CaPt3B2 (P6/mmm)

This crystal was built from CaCo3B2 (P6/mmm; itself a constructed crystal) by replacing Co by Pt.

We optimised the atoms and lattice with plane-wave r2SCAN in our DFT code, keeping the symmetry. For comparison we relaxed it with PBEsol (our DFT code).

Computing times, on virtual CPUs of a shared AMD EPYC server
Method | k-points | One run
r2SCAN (our DFT code) | 8×8×13 | 35 s on 1 CPU
r2SCAN (VASP) | 8×8×13 | not given
PBEsol (our DFT code) | 8×8×13 | 25 s on 1 CPU
SCAN (VASP) | 8×8×13 | not given
MS-PBEl (VASP) | 8×8×13 | not given
HSE06 (our DFT code) | 7×7×11 | 35 s on 6 CPUs
RPA@r2SCAN (VASP) | n/a | not given
One run is the wall time to compute the 6-atom cell from scratch, at fixed geometry with those k-points, plus any analysis of its bands, orbitals and charges, which differs between methods. The RPA's time for a cell covers about twenty starts of its program, on the primitive cell and several k-meshes, which count as one run.

A machine-learned potential finds that this structure, once disturbed, distorts and gains at least 38 meV per atom. The plasma energy is the unscreened one, from the bands' slopes on the Fermi surface, which was sampled on a fine grid of its own, and not on the k-mesh. It is not the plasmon's energy, which is shifted by transitions between bands. Among metals that have been measured, Drude fits to optical data mostly come within 10% of such values for simple and noble metals. They are up to about 40% lower for transition metals and their compounds, and lower still for strongly correlated ones. The mean over directions is a root mean square, and can be far from the value in any one direction: here the values in the basal plane and along c differ by a factor of up to 2.1. Spin-orbit coupling can matter with Pt: in tests on metals with 5d elements, it lowered the plasma energy by 5% typically and 17% at most. The product ρλ of resistivity and mean free path follows from the Fermi surface alone, which was sampled on a fine grid of its own, and not on the k-mesh. It assumes one mean free path λ for all electrons, and gives neither ρ nor λ by itself. The smaller it is, the less resistivity a thin film's or wire's surfaces add. As a guide to real films it is rough: among metals that have been measured, fits to resistivity against thickness match it for some, and are larger for most, at times tenfold. The mean over directions is a harmonic one, and can be far from the value in any one direction: here the values in the basal plane and along c differ by a factor of up to 3.0. Spin-orbit coupling can matter with Pt: in tests on W and Pt, it raised ρλ by 10 to 25%.

The crystal is hexagonal, P6/mmm (No. 191), with a = 5.429 Å, c = 3.286 Å. Its sites are B 2c (1/3, 2/3, 0); Ca 1a (0, 0, 0); Pt 3g (0, 1/2, 1/2).

Property | Method and value
Formation energy (eV/atom) | r2SCAN gives −0.604, PBEsol gives −0.574
Volume per atom (Å³) | r2SCAN gives 13.98, PBEsol gives 13.76
Drude plasma energy (mean over directions), in eV | r2SCAN gives 5.52, PBEsol gives 5.49
Resistivity times mean free path, ρλ (mean over directions), in 10⁻¹⁶ Ω m² | r2SCAN gives 14.15, PBEsol gives 13.38

It has no band gap in r2SCAN. It has none in HSE06 either.

At 0 K, PBEsol finds it unstable, with imaginary vibration at the zone centre (down to 41i cm⁻¹). The RPA's numerical error is about 5 meV per atom in a crystal with a clear gap and 15 in one without, or at times three times that, so it doesn't resolve smaller differences. In RPA@r2SCAN (VASP), at the r2SCAN geometry, this crystal's formation energy from the elements is −0.526 eV/atom.